Relaxed structures from a DFT study of the reaction O-H* + GaMe3 → O-GaMe2* + CH4 (first ligand exchange) on hydroxylated monoclinic ZrO2(-111), with 4.5 bridging OH per nm²

They can include metastable forms and reference structures, such as a clean host or a free molecule. Learned potentials proposed many of the starting structures, and made any amorphous part.

A slab (C2GaH17O78Zr36), relaxed in r2SCAN+rVV10 with the first 45 atoms held:
134
Lattice="11.9703 0 0 -4.9808 11.1149 0 0 0 27.5" pbc="T T F"
H 0.136 2.003 6.001
H 6.455 5.707 6.001
H 0.808 9.414 6
H 7.439 2.711 6.131
H 1.79 6.416 6.131
H -3.862 10.115 6.135
O -0.314 2.757 6.399
O 6.005 6.461 6.4
O 0.357 10.167 6.4
O 7.946 3.331 6.665
O 2.297 7.037 6.664
O -3.355 10.739 6.665
O 10.665 0.424 7.316
O 5.014 4.129 7.315
O -0.636 7.834 7.316
O 4.149 0.677 7.63
O 8.146 0.699 7.563
Zr 9.684 2.355 7.648
O -1.501 4.382 7.631
O 2.496 4.404 7.561
Zr 4.033 6.059 7.648
O -3.155 8.109 7.562
O 4.819 8.087 7.63
Zr -1.617 9.764 7.647
Zr 3.741 2.632 8.046
Zr -1.91 6.337 8.046
Zr 4.411 10.042 8.046
Zr 6.226 0.108 8.101
Zr 0.575 3.813 8.1
Zr 6.894 7.518 8.101
O 1.751 2.014 8.175
O 8.07 5.719 8.178
O 2.42 9.424 8.178
Zr 0.501 0.4 8.405
Zr 6.821 4.106 8.405
Zr 1.17 7.811 8.405
O 5.89 2.14 8.743
O 0.24 5.845 8.743
O 6.559 9.55 8.743
O -0.659 2.231 9.026
O 5.661 5.936 9.027
O 0.01 9.641 9.027
O 8.57 3.07 9.241
O 2.919 6.775 9.241
O -2.731 10.48 9.241
O 3.801 3.027 9.988
O -1.847 6.727 9.983
O 4.47 10.44 9.985
O 6.687 0.207 10.306
O 1.038 3.894 10.316
O 7.353 7.609 10.312
O 0.247 0.323 10.547
O 6.56 4.017 10.546
O 0.906 7.721 10.549
Zr 5.566 2.029 10.841
Zr -0.084 5.73 10.838
Zr 6.226 9.446 10.841
O 4.242 0.468 10.974
O -1.401 4.161 11.008
O 4.909 7.879 10.991
Zr -0.283 2.334 11.178
Zr 6.032 6.047 11.164
Zr 0.396 9.752 11.155
Zr 8.62 3.551 11.261
Zr 2.964 7.288 11.28
Zr -2.672 10.978 11.273
O 9.744 1.726 11.438
O 4.095 5.429 11.442
O -1.549 9.14 11.453
Zr 8.411 0.151 11.587
Zr 2.774 3.859 11.579
Zr -2.878 7.575 11.568
O 1.785 1.88 11.898
O 8.103 5.58 11.87
O 2.432 9.312 11.874
O 7.298 1.994 12.122
O 1.654 5.684 12.107
O -4.002 9.414 12.097
O 4.532 2.851 12.447
O -1.134 6.553 12.425
O 5.194 10.287 12.44
O -0.192 2.834 13.214
O 6.117 6.589 13.173
O 0.444 10.347 13.157
O 9.024 3.667 13.402
O 3.353 7.385 13.384
O -2.31 11.099 13.422
O 8.105 0.096 13.706
O 2.468 3.738 13.72
O -3.202 7.469 13.668
Zr 1.564 1.77 14.046
Zr 7.864 5.517 14.001
O 6.598 3.91 14.142
O 0.919 7.566 14.147
Zr 2.141 9.265 14.121
O 0.248 0.214 14.217
Zr 7.819 2.113 14.347
Zr 4.624 3.372 14.345
Zr 2.111 5.821 14.299
Zr -3.572 9.512 14.301
Zr -1.043 6.946 14.353
Zr 5.254 10.696 14.373
O 4.194 5.284 14.73
Zr 4.966 7.305 14.744
O 9.849 1.55 14.829
Zr -1.319 3.556 14.79
O -1.5 8.893 14.824
O 6.501 8.929 14.837
Zr -0.613 10.744 14.84
O 0.198 5.199 14.871
O -2.318 5.477 15.111
O 4.013 9.198 15.113
O 5.923 1.657 15.178
O 3.444 1.777 15.269
O 1.029 9.927 15.621
O 6.709 6.277 15.733
O 0.433 2.563 15.779
O 8.649 3.19 16.04
O 2.972 6.867 16.009
O -2.798 10.503 16.033
H 0.938 3.207 16.286
H 7.213 6.86 16.309
H 1.694 0.109 16.445
H 8.205 3.953 16.426
H 2.526 7.605 16.442
Ga 4.829 1.861 16.784
H 5.552 4.405 16.764
C 4.953 3.729 17.377
H 3.976 4.193 17.52
H -0.889 10.592 17.593
C 4.708 0.303 17.949
H 0.733 11.04 18.126
H 5.441 3.678 18.355
H 4.274 0.644 18.893
